Relaxed structures from a DFT study of the Σ11 (554)/(-1-18)[1-10] asymmetric tilt grain boundary in bcc W

They can include metastable forms and reference structures, such as a clean host or a free molecule. Learned potentials proposed many of the starting structures, and made any amorphous part.

One form of the boundary (W66), relaxed in r2SCAN:
66
Lattice="4.4816 0 0 -2.2408 9.1022 -0.0008 0 0.9422 26.4022" pbc="T T T"
W 1.12 4.551 0
W -1.12 8.409 0.396
W 3.361 3.166 0.773
W 1.12 7.05 1.202
W 1.12 1.773 1.523
W -1.12 5.66 1.951
W 3.361 0.4 2.36
W 1.12 4.292 2.676
W -1.12 8.115 3.18
W 3.361 2.893 3.491
W 1.12 6.77 3.957
W 1.12 1.479 4.145
W -1.12 5.412 4.663
W 1.12 3.92 5.275
W 1.12 9.143 5.313
W -1.12 7.736 6.04
W 1.12 1.302 6.624
W 3.361 3.695 6.724
W 1.12 6.135 6.831
W 3.361 1.395 7.932
W 1.12 3.612 8.209
W -1.12 5.842 8.418
W 1.12 8.015 8.784
W 1.12 1.142 9.399
W 3.361 3.382 9.783
W 1.12 5.599 10.024
W -1.12 7.768 10.402
W 3.361 0.852 10.9
W 1.12 3.096 11.295
W -1.12 5.308 11.625
W 1.12 7.492 11.999
W 1.12 0.597 12.431
W 3.361 2.814 12.858
W 1.12 5.021 13.201
W -1.12 7.228 13.545
W 1.12 9.445 13.971
W 1.12 2.55 14.403
W 3.361 4.734 14.777
W 1.12 6.946 15.107
W -1.12 9.19 15.502
W 3.361 2.274 16.001
W 1.12 4.443 16.378
W -1.12 6.66 16.619
W 1.12 8.9 17.003
W 1.12 2.027 17.618
W 3.361 4.2 17.985
W 1.12 6.43 18.193
W -1.12 8.647 18.47
W 1.12 3.907 19.571
W -1.12 6.347 19.678
W 1.12 8.74 19.778
W 3.361 2.306 20.363
W 1.12 0.899 21.089
W 1.12 6.122 21.128
W 3.361 4.63 21.739
W 1.12 8.563 22.257
W 1.12 3.272 22.445
W -1.12 7.149 22.912
W 3.361 1.927 23.222
W 1.12 5.75 23.726
W -1.12 9.642 24.043
W 3.361 4.382 24.452
W 1.12 8.269 24.879
W 1.12 2.992 25.201
W -1.12 6.876 25.629
W 3.361 1.633 26.007

One form of the boundary (W66), relaxed in r2SCAN:
66
Lattice="4.4816 0 0 -2.2408 9.1022 -0.0009 -2.2408 -3.8105 26.4187" pbc="T T T"
W 2.241 6.479 0.193
W 2.241 1.24 0.589
W 0 5.108 0.977
W 0 -0.14 1.361
W 2.241 3.721 1.768
W 0 7.591 2.151
W 0 2.349 2.523
W 2.241 6.203 2.911
W 2.241 0.964 3.335
W 0 4.839 3.686
W 0 -0.412 4.056
W 2.241 3.456 4.532
W 0 7.317 4.892
W 0 2.051 5.141
W 2.241 5.926 5.618
W 2.241 0.705 6.292
W 0 4.658 6.445
W 0 -0.77 6.635
W 0 2.32 7.675
W 2.241 4.562 7.971
W 0 7.029 8.003
W 0 0.069 8.931
W 2.241 2.158 9.153
W 0 4.435 9.484
W -2.241 6.637 9.755
W 2.241 -0.273 10.342
W 0 1.978 10.753
W -2.241 4.171 11.059
W 0 6.365 11.381
W 0 -0.557 11.894
W 2.241 1.675 12.255
W 0 3.9 12.604
W -2.241 6.105 12.977
W 2.241 -0.816 13.442
W 0 1.389 13.814
W -2.241 3.614 14.163
W 0 5.846 14.524
W 0 -1.077 15.038
W 2.241 1.118 15.359
W 0 3.311 15.666
W -2.241 5.562 16.076
W 2.241 -1.348 16.663
W 0 0.854 16.934
W -2.241 3.131 17.265
W 0 5.22 17.487
W 0 -1.74 18.415
W -2.241 0.727 18.447
W 0 2.969 18.743
W 0 6.059 19.783
W 0 0.631 19.974
W -2.241 4.584 20.127
W -2.241 -0.637 20.801
W 0 3.238 21.277
W 0 -2.028 21.526
W -2.241 1.833 21.887
W 0 5.701 22.362
W 0 0.45 22.732
W -2.241 4.325 23.084
W -2.241 -0.914 23.507
W 0 2.94 23.895
W 0 -2.302 24.268
W -2.241 1.568 24.65
W 0 5.429 25.058
W 0 0.181 25.441
W -2.241 4.049 25.829
W -2.241 -1.19 26.226

One form of the boundary (W132), relaxed in r2SCAN:
132
Lattice="8.9633 0 -0.0001 -2.2408 9.1022 0.0026 2.2356 -3.2538 26.4306" pbc="T T T"
W 2.24 0.001 0.017
W -0.002 3.88 0.399
W 4.483 3.871 0.399
W 2.24 7.708 0.769
W 6.723 7.703 0.771
W 2.239 2.5 1.154
W 6.724 2.486 1.161
W -0.003 6.338 1.588
W 4.484 6.329 1.577
W -0.009 1.12 1.908
W 4.489 1.115 1.911
W 2.236 4.967 2.379
W 6.727 4.952 2.387
W 2.241 -0.268 2.738
W 6.722 -0.309 2.684
W -0.015 3.597 3.139
W 4.499 3.59 3.13
W 2.232 7.428 3.451
W 6.732 7.425 3.453
W 2.237 2.261 3.829
W 6.725 2.216 3.927
W 4.484 5.988 4.403
W 4.574 0.796 4.528
W 8.871 0.777 4.519
W -0.001 6.03 4.505
W 2.246 4.595 5.164
W 6.718 4.575 5.18
W 6.72 -0.441 5.507
W 2.239 0.53 5.79
W 0.044 3.067 5.959
W 4.44 3.124 5.96
W 2.339 7.143 5.965
W 6.627 7.145 5.963
W -0.001 7.442 7.067
W 4.472 0.52 7.275
W 8.967 0.519 7.276
W 2.254 2.784 7.509
W 6.705 2.751 7.45
W 4.456 5.213 7.619
W -0.004 4.946 7.854
W 2.264 7.185 8.515
W 6.689 7.181 8.508
W 6.718 0.283 8.685
W 2.24 0.33 8.858
W 4.486 2.552 9.046
W -0.008 2.524 9.073
W 6.708 4.692 9.415
W 2.25 4.711 9.453
W 4.479 6.914 9.936
W -0.005 6.898 9.983
W 4.487 0.059 10.338
W 8.952 0.052 10.34
W 6.717 2.233 10.634
W 2.24 2.266 10.68
W -0.009 4.428 11.045
W 4.485 4.437 11.032
W 2.239 6.635 11.498
W 6.718 6.633 11.485
W 2.239 -0.235 11.88
W 6.719 -0.238 11.85
W 4.481 1.971 12.239
W 8.959 1.969 12.243
W 2.24 4.165 12.619
W 6.718 4.162 12.603
W -0.001 6.366 13.024
W 4.477 6.367 13.013
W 4.48 -0.511 13.418
W 8.958 -0.51 13.407
W 2.24 1.694 13.829
W 6.718 1.691 13.813
W -0.001 3.887 14.188
W 4.476 3.885 14.192
W 2.238 6.094 14.582
W 6.719 6.091 14.551
W 2.239 -0.777 14.946
W 6.719 -0.779 14.933
W 4.473 1.419 15.4
W 8.967 1.428 15.386
W 2.24 3.623 15.797
W 6.717 3.59 15.752
W 0.005 5.804 16.092
W 4.471 5.797 16.093
W 8.963 -1.042 16.449
W 4.478 -1.058 16.495
W 6.708 1.145 16.978
W 2.25 1.164 17.017
W 4.471 3.304 17.386
W 8.966 3.332 17.358
W 6.717 5.526 17.574
W 2.24 5.573 17.746
W 2.268 -1.325 17.923
W 6.694 -1.329 17.917
W 8.962 0.91 18.578
W 4.502 0.643 18.813
W 6.703 3.072 18.922
W 2.252 3.105 18.981
W -0.009 5.337 19.156
W 4.486 5.336 19.156
W 8.959 -1.586 19.364
W 2.331 -1.289 20.468
W 6.619 -1.287 20.466
W 4.518 2.732 20.471
W 8.913 2.789 20.472
W 6.718 5.326 20.642
W 2.238 6.297 20.925
W 2.239 1.281 21.252
W 6.711 1.261 21.267
W 8.958 -0.174 21.927
W 0.087 5.079 21.912
W 4.384 5.06 21.903
W 4.474 -0.132 22.028
W 2.232 3.64 22.504
W 6.72 3.595 22.603
W 2.226 -1.569 22.979
W 6.725 -1.572 22.98
W 4.459 2.266 23.301
W 8.973 2.259 23.293
W 6.717 6.124 23.693
W 2.236 6.165 23.748
W 2.23 0.904 24.045
W 6.722 0.889 24.052
W 4.468 4.741 24.521
W 8.966 4.736 24.523
W 8.96 -0.482 24.843
W 4.473 -0.473 24.854
W 2.234 3.37 25.271
W 6.718 3.356 25.278
W 6.717 -1.852 25.663
W 2.234 -1.847 25.66
W 4.475 1.985 26.032
W 8.959 1.976 26.033
W 8.958 -3.247 26.412

One form of the boundary (W67), relaxed in r2SCAN:
67
Lattice="4.4816 0 0 -2.2408 9.1022 0.0049 0 1.0479 26.7747" pbc="T T T"
W 2.241 6.49 0.241
W 2.241 1.232 0.572
W 0 5.109 0.981
W 2.241 8.95 1.372
W 2.241 3.73 1.73
W 0 7.597 2.209
W 0 2.333 2.445
W 2.241 6.228 2.988
W 2.241 0.937 3.295
W 0 4.856 3.656
W 2.241 8.62 4.21
W 2.241 3.461 4.421
W 0 2.051 4.974
W 0 7.29 5.056
W 2.241 5.919 5.813
W 2.241 0.672 6.062
W 0 4.325 6.239
W 0 1.552 7.399
W 2.241 3.774 7.605
W 0 6.196 7.929
W 2.241 8.145 8.154
W 2.241 1.32 8.799
W 0 3.591 9.154
W 2.241 5.776 9.438
W 0 7.978 9.846
W 0 1.051 10.301
W 2.241 3.29 10.698
W 0 5.501 11.04
W 2.241 7.695 11.414
W 2.241 0.799 11.842
W 0 3.014 12.241
W 2.241 5.226 12.598
W 0 7.424 12.976
W 0 0.531 13.387
W 2.241 2.74 13.798
W 0 4.938 14.176
W 2.241 7.15 14.533
W 0 9.366 14.932
W 0 2.47 15.36
W 2.241 4.663 15.734
W 0 6.874 16.076
W 2.241 9.114 16.474
W 2.241 2.187 16.928
W 0 4.388 17.336
W 2.241 6.574 17.62
W 0 8.844 17.975
W 0 2.019 18.62
W 2.241 3.969 18.845
W 0 6.391 19.169
W 2.241 8.613 19.375
W 2.241 5.839 20.536
W 0 9.492 20.712
W 0 4.246 20.961
W 2.241 2.875 21.718
W 2.241 8.114 21.8
W 0 6.704 22.353
W 0 1.545 22.564
W 2.241 5.309 23.118
W 0 9.228 23.479
W 0 3.937 23.786
W 2.241 7.832 24.329
W 2.241 2.568 24.565
W 0 6.434 25.044
W 0 1.215 25.402
W 2.241 5.056 25.794
W 0 8.932 26.202
W 0 3.675 26.533
